Relaxed crystal structures

Cs4CuO3 (C2/m), relaxed in r2SCAN:
{"group": "C2/m", "cell": {"a": 21.913, "b": 4.152, "c": 11.195, "beta": 119.08}, "sites": [["Cu", "4i", 0.304, 0, 0.0556], ["O", "4i", 0.7929, 0, 0.0446], ["O", "4i", 0.4018, 0, 0.1523], ["O", "4i", 0.1514, 0, 0.4579], ["Cs", "4i", 0.9015, 0, 0.3303], ["Cs", "4i", 0.9041, 0, -0.0072], ["Cs", "4i", 0.5675, 0, 0.3043], ["Cs", "4i", 0.7413, 0, 0.6352]]}

Cs4CuO3 (Cmcm), relaxed in r2SCAN:
{"group": "Cmcm", "cell": {"a": 10.56, "b": 16.932, "c": 5.816}, "sites": [["Cu", "4c", 0, -0.0032, 0.25], ["O", "8f", 0, 0.0746, 0.0048], ["O", "4c", 0, 0.6017, 0.25], ["Cs", "8g", 0.2307, 0.1223, 0.25], ["Cs", "4c", 0, 0.7863, 0.25], ["Cs", "4c", 0, 0.4323, 0.25]]}

Pb4CuO5 (P21/m), relaxed in r2SCAN:
{"group": "P2_1/m", "cell": {"a": 13.029, "b": 3.918, "c": 9.617, "beta": 121.55}, "sites": [["Cu", "2e", 0.0399, 0.25, 0.9374], ["O", "2e", 0.0528, 0.75, 0.9618], ["O", "2e", 0.1556, 0.25, 0.8752], ["O", "2e", 0.2537, 0.75, 0.7692], ["O", "2e", 0.3461, 0.25, 0.6537], ["O", "2e", 0.4526, 0.75, 0.5565], ["Pb", "2e", 0.2493, 0.75, 0.0047], ["Pb", "2e", 0.1598, 0.25, 0.6336], ["Pb", "2e", 0.4396, 0.75, 0.7876], ["Pb", "2e", 0.3595, 0.25, 0.4207]]}

Pb3CuO3Br2 (C2/m), relaxed in r2SCAN:
{"group": "C2/m", "cell": {"a": 18.334, "b": 3.973, "c": 12.421, "beta": 110}, "sites": [["Cu", "4i", 0.2644, 0, -0.0676], ["O", "4i", 0.775, 0, -0.0543], ["O", "4i", 0.3217, 0, -0.1686], ["O", "4i", 0.1354, 0, 0.31], ["Pb", "4i", 0.8903, 0, -0.0968], ["Pb", "4i", 0.5276, 0.5, 0.3541], ["Pb", "4i", 0.2114, 0.5, 0.3561], ["Br", "4i", 0.6156, 0, 0.5512], ["Br", "4i", 0.4631, 0, 0.1643]]}

Sr2CuO2(OH)2 (C2/m), relaxed in r2SCAN:
{"group": "C2/m", "cell": {"a": 15.273, "b": 3.955, "c": 8.308, "beta": 98.86}, "sites": [["Cu", "4i", 0.2362, 0, 0.8766], ["O", "4i", 0.7395, 0, 0.8939], ["O", "4i", 0.2092, 0, 0.6477], ["O", "4i", 0.4192, 0, 0.6039], ["O", "4i", 0.0211, 0, 0.8193], ["Sr", "4i", 0.8267, 0, 0.6515], ["Sr", "4i", 0.5935, 0, 0.6935], ["H", "4i", 0.4393, 0, 0.7199], ["H", "4i", 0.0425, 0, 0.9348]]}

CuPd4O5 (Pm), relaxed in r2SCAN:
{"group": "Pm", "cell": {"a": 8.059, "b": 3.027, "c": 10.512, "beta": 108.44}, "sites": [["Cu", "1a", 0, 0, 0], ["Cu", "1b", 0.1974, 0.5, 0.2936], ["Pd", "1a", 0.1999, 0, 0.7984], ["Pd", "1a", 0.3991, 0, 0.5958], ["Pd", "1a", 0.5961, 0, 0.3967], ["Pd", "1a", 0.8024, 0, 0.1977], ["Pd", "1b", 0.3942, 0.5, 0.0996], ["Pd", "1b", 0.6025, 0.5, 0.9002], ["Pd", "1b", 0.8009, 0.5, 0.6993], ["Pd", "1b", 0.0018, 0.5, 0.4947], ["O", "1b", 0.1415, 0.5, 0.0981], ["O", "1b", 0.3499, 0.5, 0.8994], ["O", "1b", 0.5499, 0.5, 0.6991], ["O", "1b", 0.7494, 0.5, 0.4965], ["O", "1b", 0.9581, 0.5, 0.2949], ["O", "1b", 0.8579, 0.5, 0.9035], ["O", "1b", 0.05, 0.5, 0.6972], ["O", "1b", 0.2498, 0.5, 0.4895], ["O", "1b", 0.4391, 0.5, 0.2983], ["O", "1b", 0.649, 0.5, 0.1004]]}

Na2CuPd2O4 (Cm), relaxed in r2SCAN:
{"group": "Cm", "cell": {"a": 14.115, "b": 3.016, "c": 10.842, "beta": 113.01}, "sites": [["Cu", "2a", 0, 0, 0], ["Cu", "2a", 0.5927, 0, 0.2921], ["Pd", "2a", -0.0077, 0, 0.4932], ["Pd", "2a", 0.3892, 0, 0.1909], ["Pd", "2a", 0.6025, 0, 0.8007], ["Pd", "2a", 0.3882, 0, 0.694], ["O", "2a", 0.11, 0, 0.1828], ["O", "2a", 0.8873, 0, 0.0649], ["O", "2a", 0.1067, 0, 0.4175], ["O", "2a", 0.8739, 0, 0.3073], ["O", "2a", 0.1107, 0, 0.6794], ["O", "2a", 0.8746, 0, 0.5619], ["O", "2a", 0.1107, 0, 0.931], ["O", "2a", 0.887, 0, 0.8195], ["Na", "2a", 0.2855, 0, 0.391], ["Na", "2a", 0.6968, 0, 0.1007], ["Na", "2a", 0.2943, 0, 0.8941], ["Na", "2a", 0.693, 0, 0.5899]]}

K2CuPd2O4 (Cm), relaxed in r2SCAN:
{"group": "Cm", "cell": {"a": 15.343, "b": 3.086, "c": 11.011, "beta": 111.15}, "sites": [["Cu", "2a", 0, 0, 0], ["Cu", "2a", 0.5853, 0, 0.2882], ["Pd", "2a", -0.0038, 0, 0.4957], ["Pd", "2a", 0.4027, 0, 0.1979], ["Pd", "2a", 0.5924, 0, 0.7966], ["Pd", "2a", 0.4012, 0, 0.7015], ["O", "2a", 0.097, 0, 0.1789], ["O", "2a", 0.8988, 0, 0.0743], ["O", "2a", 0.0963, 0, 0.4088], ["O", "2a", 0.8922, 0, 0.3135], ["O", "2a", 0.0996, 0, 0.6786], ["O", "2a", 0.8918, 0, 0.575], ["O", "2a", 0.0989, 0, 0.9221], ["O", "2a", 0.8988, 0, 0.8228], ["K", "2a", 0.2875, 0, 0.3927], ["K", "2a", 0.7035, 0, 0.1022], ["K", "2a", 0.2901, 0, 0.8928], ["K", "2a", 0.7, 0, 0.5956]]}
